Relaxed structures from a DFT study of interstitial Fe at the 30° Shockley partial in Si (Fd-3m)

They can include metastable forms and reference structures, such as a clean host or a free molecule. Learned potentials proposed many of the starting structures, and made any amorphous part.

The defect in the dipole's cell (FeSi576, net moment 2 μB), relaxed in r2SCAN:
577
Lattice="20.5541 -18.8822 0.9265 19.5229 18.8822 -0.7957 0 0 15.3992" pbc="T T T"
Si 11.997 9.025 -0.328
Si 27.567 9.825 -0.265
Si 16.5 5.889 -0.151
Si 25.383 6.671 -0.177
Si 25.363 9.02 -0.185
Si 14.233 9.814 -0.201
Si 14.248 12.182 -0.178
Si 16.551 3.533 -0.086
Si 23.227 3.53 -0.074
Si 23.173 5.883 -0.126
Si 18.726 6.668 -0.123
Si 18.707 9.024 -0.138
Si 20.931 9.806 -0.134
Si 20.938 12.163 -0.104
Si 23.158 12.949 -0.131
Si 16.494 12.951 -0.114
Si 23.193 15.305 -0.065
Si 21.02 2.74 -0.048
Si 16.559 15.31 -0.049
Si 18.802 16.107 -0.017
Si 12.38 -0.411 0.14
Si 18.915 -0.398 0.08
Si 14.552 0.389 0.067
Si 21.119 0.386 0.059
Si 25.756 -2.747 0.247
Si 12.422 -2.778 0.265
Si 28.082 -6.653 0.409
Si 10.288 -6.035 0.435
Si 10.284 -3.726 0.436
Si 30.319 -3.43 0.429
Si 30.311 -5.827 0.507
Si 8.048 -6.726 0.555
Si 5.877 -2.773 0.671
Si 32.58 -2.696 0.808
Si 5.951 -0.392 0.849
Si 3.787 0.41 0.941
Si 39.551 -0.407 1.067
Si 37.361 0.4 1.118
Si 4.064 2.764 1.163
Si 6.332 3.53 1.243
Si 32.822 -0.375 1.298
Si 6.376 5.895 1.318
Si 33.116 3.609 1.435
Si 33.134 5.948 1.48
Si 8.625 6.647 1.518
Si 28.701 6.718 1.607
Si 28.688 9.056 1.631
Si 10.878 9.815 1.573
Si 9.186 -0.624 1.717
Si 10.95 2.695 1.68
Si 30.908 2.876 1.653
Si 13.137 5.88 1.68
Si 26.505 5.897 1.735
Si 15.357 9.033 1.738
Si 24.254 9.799 1.75
Si 24.351 2.745 1.85
Si 13.174 3.516 1.761
Si 26.549 3.544 1.784
Si 19.843 5.881 1.81
Si 15.367 6.67 1.759
Si 22.06 6.664 1.8
Si 22.038 9.017 1.787
Si 17.59 9.81 1.784
Si 24.254 12.148 1.775
Si 17.604 12.17 1.814
Si 19.835 12.953 1.829
Si 28.84 -0.378 1.934
Si 24.479 0.391 1.935
Si 17.68 2.744 1.862
Si 19.898 3.526 1.867
Si 19.887 15.31 1.901
Si 22.112 16.107 1.884
Si 15.597 -0.4 2.041
Si 22.274 -0.4 1.974
Si 11.246 0.368 2.036
Si 17.802 0.391 2.002
Si 17.964 -16.114 2.095
Si 20.19 -15.319 2.078
Si 20.178 -3.535 2.111
Si 15.726 -2.754 2.127
Si 22.395 -2.753 2.115
Si 20.24 -12.961 2.15
Si 15.822 -12.156 2.204
Si 22.469 -12.178 2.167
Si 15.822 -9.808 2.229
Si 22.486 -9.819 2.196
Si 18.038 -9.025 2.192
Si 24.718 -9.04 2.243
Si 18.015 -6.673 2.179
Si 24.704 -6.678 2.222
Si 13.57 -5.905 2.242
Si 20.233 -5.89 2.168
Si 13.527 -3.552 2.192
Si 26.903 -3.531 2.209
Si 11.388 -9.065 2.348
Si 26.933 -5.89 2.302
Si 9.169 -2.884 2.328
Si 29.119 -2.7 2.303
Si 30.894 0.618 2.27
Si 29.193 -9.852 2.4
Si 11.375 -6.727 2.371
Si 31.444 -6.696 2.475
Si 6.942 -5.956 2.5
Fe 31.471 -4.318 2.476
Si 6.961 -3.617 2.546
Si 33.701 -5.904 2.673
Si 7.256 0.366 2.697
Si 33.757 -3.529 2.751
Si 36.025 -2.765 2.81
Si 2.716 -0.406 2.86
Si 0.525 0.399 2.912
Si 36.293 -0.412 3.039
Si 34.129 0.391 3.137
Si 7.477 2.707 3.151
Si 34.203 2.77 3.311
Si 32.028 6.717 3.424
Si 9.748 3.434 3.536
Si 29.791 3.719 3.543
Si 9.753 5.826 3.477
Si 29.787 6.027 3.543
Si 11.996 9.03 3.537
Si 11.989 6.648 3.578
Si 27.582 9.81 3.584
Si 14.318 2.736 3.728
Si 27.654 2.768 3.71
Si 16.495 5.884 3.7
Si 23.183 5.882 3.722
Si 18.721 6.666 3.727
Si 25.394 6.674 3.67
Si 18.706 9.023 3.711
Si 25.369 9.024 3.664
Si 14.232 9.82 3.651
Si 20.931 9.807 3.715
Si 14.25 12.191 3.686
Si 20.944 12.165 3.743
Si 16.494 12.955 3.743
Si 23.167 12.951 3.716
Si 27.698 0.4 3.828
Si 21.028 2.742 3.8
Si 16.544 3.526 3.766
Si 23.236 3.528 3.773
Si 16.545 15.315 3.818
Si 23.215 15.309 3.779
Si 18.786 16.108 3.838
Si 18.957 -0.395 3.918
Si 25.526 -0.399 3.908
Si 14.439 0.386 3.948
Si 21.162 0.389 3.897
Si 21.275 -16.115 3.996
Si 16.886 -15.31 4.045
Si 23.517 -15.321 4.021
Si 19.057 -2.749 4.026
Si 12.226 -0.428 4.046
Si 16.919 -12.955 4.111
Si 23.575 -12.962 4.095
Si 19.138 -12.17 4.085
Si 19.146 -9.814 4.114
Si 21.369 -9.032 4.118
Si 21.349 -6.676 4.103
Si 16.903 -5.891 4.105
Si 23.574 -5.897 4.131
Si 16.849 -3.539 4.052
Si 23.525 -3.541 4.062
Si 12.415 -2.774 4.122
Si 25.745 -2.747 4.095
Si 25.817 -12.187 4.16
Si 12.509 -9.834 4.244
Si 25.843 -9.82 4.182
Si 14.713 -9.028 4.164
Si 14.693 -6.679 4.155
Si 28.091 -6.658 4.245
Si 28.083 -9.038 4.299
Si 10.244 -5.915 4.292
Si 10.225 -3.554 4.3
Si 30.337 -3.44 4.315
Si 8.046 -6.725 4.407
Si 30.331 -5.858 4.367
Si 5.918 -2.792 4.513
Si 6.131 -0.429 4.636
Si 32.637 -2.731 4.684
Si 3.924 0.392 4.745
Si 30.936 0.617 4.721
Si 32.984 -0.396 5.029
Si 39.493 -0.406 4.958
Si 37.301 0.398 5.026
Si 4.083 2.756 5.002
Si 6.346 3.52 5.076
Si 6.385 5.889 5.159
Si 33.134 3.615 5.256
Si 33.14 5.952 5.325
Si 30.932 2.869 5.374
Si 8.631 6.648 5.363
Si 10.877 9.842 5.433
Si 10.922 2.681 5.545
Si 13.127 5.869 5.534
Si 28.697 6.722 5.507
Si 28.688 9.059 5.505
Si 13.159 3.501 5.616
Si 26.543 3.545 5.635
Si 26.5 5.898 5.593
Si 15.361 6.662 5.609
Si 22.062 6.664 5.645
Si 15.356 9.026 5.585
Si 22.038 9.016 5.635
Si 17.59 9.805 5.633
Si 24.253 9.797 5.599
Si 24.249 12.146 5.629
Si 28.986 -0.354 5.683
Si 17.685 2.745 5.708
Si 24.346 2.745 5.708
Si 19.901 3.527 5.713
Si 19.845 5.882 5.657
Si 17.612 12.165 5.661
Si 19.841 12.952 5.676
Si 19.893 15.31 5.743
Si 22.122 16.108 5.723
Si 15.632 -0.4 5.845
Si 17.828 0.393 5.823
Si 24.445 0.391 5.83
Si 20.183 -15.318 5.936
Si 22.249 -0.402 5.853
Si 17.955 -16.114 5.956
Si 20.236 -12.96 6.003
Si 15.827 -12.153 6.05
Si 22.466 -12.173 6.02
Si 22.487 -9.814 6.047
Si 18.039 -9.024 6.043
Si 18.014 -6.672 6.033
Si 20.23 -5.89 6.022
Si 13.533 -3.556 6.04
Si 20.176 -3.536 5.964
Si 15.731 -2.754 5.969
Si 22.392 -2.754 5.968
Si 11.089 0.349 5.987
Si 15.823 -9.805 6.08
Si 24.721 -9.034 6.094
Si 24.715 -6.67 6.07
Si 13.575 -5.908 6.085
Si 26.951 -5.882 6.143
Si 26.909 -3.514 6.057
Si 29.141 -2.685 6.148
Si 29.203 -9.851 6.25
Si 11.388 -9.067 6.174
Si 11.379 -6.731 6.172
Si 31.457 -6.659 6.322
Si 9.143 -2.874 6.306
Si 6.936 -5.959 6.354
Si 6.943 -3.622 6.425
Si 33.697 -5.899 6.532
Si 33.743 -3.535 6.612
Si 36 -2.765 6.682
Si 2.778 -0.405 6.657
Si 0.586 0.399 6.723
Si 7.09 0.394 6.651
Si 36.153 -0.4 6.936
Si 9.141 -0.621 6.961
Si 33.945 0.421 7.046
Si 7.448 2.725 7.021
Si 34.159 2.784 7.167
Si 9.746 5.831 7.331
Si 32.03 6.717 7.273
Si 9.732 3.442 7.392
Si 29.851 3.547 7.38
Si 29.831 5.907 7.387
Si 11.985 6.648 7.43
Si 11.994 9.027 7.383
Si 27.567 9.825 7.435
Si 16.5 5.889 7.548
Si 25.383 6.671 7.522
Si 25.363 9.02 7.514
Si 14.234 9.808 7.499
Si 14.263 12.175 7.527
Si 27.85 0.418 7.628
Si 14.332 2.737 7.574
Si 27.661 2.765 7.554
Si 16.551 3.532 7.614
Si 23.227 3.53 7.625
Si 23.173 5.883 7.573
Si 18.726 6.667 7.576
Si 18.707 9.024 7.562
Si 20.931 9.806 7.566
Si 20.94 12.163 7.595
Si 23.159 12.949 7.568
Si 16.504 12.952 7.587
Si 23.193 15.306 7.634
Si 25.637 -0.396 7.728
Si 21.019 2.74 7.651
Si 16.565 15.311 7.661
Si 18.805 16.106 7.685
Si 21.289 -16.115 7.84
Si 12.38 -0.411 7.839
Si 18.915 -0.398 7.779
Si 14.552 0.389 7.766
Si 21.119 0.386 7.758
Si 16.861 -15.317 7.9
Si 23.53 -15.323 7.862
Si 23.581 -12.963 7.939
Si 19.131 -12.173 7.937
Si 16.84 -3.537 7.903
Si 23.531 -3.536 7.911
Si 19.048 -2.751 7.877
Si 25.757 -2.746 7.949
Si 16.909 -12.959 7.963
Si 25.824 -12.193 8.005
Si 19.146 -9.816 7.964
Si 25.846 -9.823 8.029
Si 14.707 -9.032 8.015
Si 21.37 -9.032 7.968
Si 14.682 -6.683 8.008
Si 21.355 -6.674 7.952
Si 16.893 -5.891 7.956
Si 23.582 -5.893 7.979
Si 12.422 -2.778 7.965
Si 12.494 -9.819 8.095
Si 28.084 -9.04 8.147
Si 28.09 -6.659 8.101
Si 10.288 -6.035 8.135
Si 10.284 -3.726 8.136
Si 30.335 -3.448 8.144
Si 30.327 -5.839 8.203
Si 8.048 -6.726 8.255
Si 5.877 -2.773 8.37
Si 32.604 -2.716 8.53
Si 5.952 -0.392 8.549
Si 3.787 0.41 8.641
Si 39.551 -0.407 8.768
Si 37.361 0.398 8.821
Si 4.064 2.764 8.863
Si 6.332 3.531 8.943
Si 32.822 -0.376 8.984
Si 6.377 5.895 9.018
Si 33.116 3.609 9.134
Si 33.134 5.947 9.18
Si 8.626 6.649 9.217
Si 28.701 6.719 9.308
Si 28.688 9.056 9.331
Si 10.877 9.84 9.279
Si 9.186 -0.624 9.416
Si 10.95 2.695 9.38
Si 30.907 2.875 9.351
Si 13.136 5.88 9.381
Si 26.505 5.897 9.435
Si 15.358 9.029 9.438
Si 24.254 9.799 9.449
Si 24.35 2.745 9.549
Si 13.174 3.516 9.462
Si 26.548 3.544 9.484
Si 19.843 5.881 9.51
Si 15.368 6.667 9.459
Si 22.061 6.664 9.499
Si 22.038 9.017 9.487
Si 17.59 9.809 9.484
Si 24.254 12.148 9.475
Si 17.608 12.168 9.515
Si 19.838 12.953 9.53
Si 28.832 -0.377 9.638
Si 24.479 0.391 9.635
Si 17.68 2.744 9.561
Si 19.898 3.526 9.566
Si 19.889 15.31 9.602
Si 22.114 16.107 9.584
Si 15.597 -0.4 9.74
Si 22.273 -0.4 9.674
Si 11.246 0.368 9.736
Si 17.803 0.391 9.702
Si 17.964 -16.115 9.796
Si 20.19 -15.319 9.778
Si 20.24 -12.962 9.85
Si 20.177 -3.535 9.81
Si 15.725 -2.754 9.827
Si 22.394 -2.753 9.814
Si 15.822 -12.157 9.904
Si 22.47 -12.178 9.867
Si 15.822 -9.808 9.929
Si 22.487 -9.818 9.895
Si 18.038 -9.026 9.891
Si 24.719 -9.039 9.943
Si 18.015 -6.673 9.878
Si 24.71 -6.677 9.921
Si 13.57 -5.905 9.942
Si 20.232 -5.89 9.868
Si 13.527 -3.552 9.891
Si 26.903 -3.527 9.914
Si 11.388 -9.065 10.048
Si 26.942 -5.89 9.999
Si 9.169 -2.884 10.027
Si 29.128 -2.704 9.996
Si 30.892 0.615 9.961
Si 29.201 -9.851 10.101
Si 11.375 -6.727 10.071
Si 31.451 -6.66 10.166
Si 6.942 -5.956 10.2
Si 6.961 -3.617 10.246
Si 33.699 -5.905 10.365
Si 33.746 -3.54 10.439
Si 7.256 0.366 10.397
Si 36.014 -2.774 10.516
Si 2.716 -0.406 10.559
Si 0.525 0.399 10.612
Si 36.29 -0.419 10.739
Si 34.125 0.381 10.834
Si 7.477 2.707 10.85
Si 34.199 2.763 11.009
Si 32.028 6.716 11.124
Si 9.748 3.434 11.236
Si 29.792 3.717 11.242
Si 9.753 5.826 11.177
Si 29.788 6.026 11.243
Si 11.992 9.032 11.233
Si 11.988 6.651 11.278
Si 27.582 9.811 11.284
Si 14.319 2.735 11.427
Si 27.653 2.771 11.41
Si 16.495 5.884 11.4
Si 23.183 5.882 11.421
Si 18.722 6.665 11.427
Si 25.394 6.674 11.369
Si 18.707 9.022 11.411
Si 25.369 9.024 11.363
Si 14.231 9.814 11.351
Si 20.931 9.807 11.415
Si 14.252 12.183 11.377
Si 20.945 12.165 11.444
Si 16.494 12.954 11.442
Si 23.167 12.951 11.416
Si 27.695 0.405 11.532
Si 21.028 2.742 11.499
Si 16.544 3.526 11.466
Si 23.236 3.528 11.473
Si 16.547 15.314 11.517
Si 23.216 15.309 11.48
Si 18.787 16.106 11.54
Si 18.957 -0.395 11.618
Si 25.524 -0.398 11.608
Si 14.439 0.385 11.647
Si 21.162 0.389 11.597
Si 21.275 -16.115 11.696
Si 16.883 -15.314 11.745
Si 23.517 -15.321 11.721
Si 19.056 -2.749 11.725
Si 12.226 -0.428 11.746
Si 16.917 -12.958 11.811
Si 23.575 -12.962 11.795
Si 19.137 -12.172 11.784
Si 19.145 -9.815 11.813
Si 21.369 -9.033 11.817
Si 21.35 -6.676 11.802
Si 16.903 -5.892 11.804
Si 23.575 -5.898 11.829
Si 16.848 -3.539 11.751
Si 23.523 -3.541 11.761
Si 12.415 -2.774 11.822
Si 25.742 -2.745 11.799
Si 25.818 -12.187 11.86
Si 12.509 -9.834 11.944
Si 25.843 -9.819 11.882
Si 14.713 -9.028 11.864
Si 14.693 -6.679 11.855
Si 28.084 -9.039 11.998
Si 28.093 -6.659 11.953
Si 10.245 -5.914 11.992
Si 10.225 -3.554 11.999
Si 30.348 -3.454 11.983
Si 8.046 -6.725 12.107
Si 30.332 -5.841 12.054
Si 5.919 -2.792 12.213
Si 6.132 -0.429 12.336
Si 32.631 -2.736 12.36
Si 3.924 0.392 12.444
Si 30.935 0.611 12.416
Si 32.984 -0.406 12.731
Si 39.492 -0.407 12.657
Si 37.299 0.396 12.723
Si 4.083 2.756 12.702
Si 6.346 3.521 12.776
Si 6.386 5.889 12.859
Si 33.133 3.611 12.956
Si 33.14 5.949 13.025
Si 30.933 2.864 13.072
Si 8.631 6.649 13.063
Si 10.873 9.85 13.129
Si 10.922 2.681 13.244
Si 13.128 5.867 13.232
Si 28.697 6.722 13.206
Si 28.688 9.059 13.205
Si 13.159 3.5 13.315
Si 26.543 3.547 13.336
Si 26.5 5.899 13.293
Si 15.361 6.661 13.309
Si 22.062 6.663 13.345
Si 15.356 9.025 13.285
Si 22.038 9.016 13.335
Si 17.59 9.804 13.332
Si 24.253 9.797 13.299
Si 24.25 12.146 13.329
Si 28.983 -0.355 13.383
Si 17.685 2.745 13.408
Si 24.346 2.745 13.408
Si 19.901 3.527 13.413
Si 19.846 5.882 13.357
Si 17.608 12.164 13.361
Si 19.839 12.951 13.377
Si 19.895 15.309 13.443
Si 22.123 16.107 13.423
Si 15.633 -0.401 13.545
Si 17.828 0.393 13.523
Si 24.445 0.391 13.531
Si 20.181 -15.318 13.635
Si 22.248 -0.402 13.554
Si 17.953 -16.117 13.655
Si 20.235 -12.961 13.703
Si 15.826 -12.154 13.749
Si 22.465 -12.174 13.719
Si 22.486 -9.814 13.746
Si 18.038 -9.025 13.743
Si 18.013 -6.673 13.732
Si 20.23 -5.891 13.72
Si 13.534 -3.556 13.74
Si 20.174 -3.536 13.663
Si 15.731 -2.754 13.668
Si 22.39 -2.754 13.668
Si 11.089 0.349 13.686
Si 15.823 -9.806 13.779
Si 24.719 -9.034 13.794
Si 24.714 -6.671 13.769
Si 13.576 -5.908 13.784
Si 26.948 -5.88 13.847
Si 26.91 -3.513 13.757
Si 29.143 -2.688 13.816
Si 11.388 -9.067 13.873
Si 11.379 -6.731 13.872
Si 29.202 -9.849 13.951
Si 31.447 -6.647 14.028
Si 9.143 -2.873 14.005
Si 6.936 -5.959 14.054
Si 6.943 -3.622 14.125
Si 33.691 -5.897 14.221
Si 33.729 -3.534 14.306
Si 35.991 -2.765 14.374
Si 2.778 -0.405 14.356
Si 0.585 0.399 14.421
Si 7.09 0.394 14.351
Si 36.152 -0.402 14.634
Si 9.141 -0.621 14.661
Si 33.943 0.413 14.749
Si 7.448 2.724 14.72
Si 34.156 2.778 14.868
Si 9.745 5.83 15.03
Si 32.03 6.717 14.972
Si 9.732 3.442 15.092
Si 29.852 3.544 15.079
Si 29.832 5.905 15.086
Si 11.985 6.646 15.127
Si 27.852 0.419 15.328
Si 14.332 2.736 15.273
Si 27.661 2.765 15.253
Si 25.639 -0.396 15.428
Si 21.289 -16.115 15.539
Si 16.859 -15.319 15.599
Si 23.529 -15.323 15.561
Si 23.581 -12.963 15.638
Si 19.13 -12.174 15.636
Si 16.84 -3.537 15.603
Si 23.53 -3.536 15.609
Si 19.048 -2.751 15.577
Si 16.907 -12.96 15.662
Si 25.824 -12.192 15.704
Si 19.145 -9.817 15.663
Si 25.844 -9.823 15.728
Si 14.707 -9.033 15.714
Si 21.369 -9.032 15.668
Si 14.682 -6.683 15.708
Si 21.354 -6.675 15.651
Si 16.893 -5.891 15.656
Si 23.58 -5.893 15.678
Si 12.494 -9.819 15.794
Si 28.082 -9.035 15.846
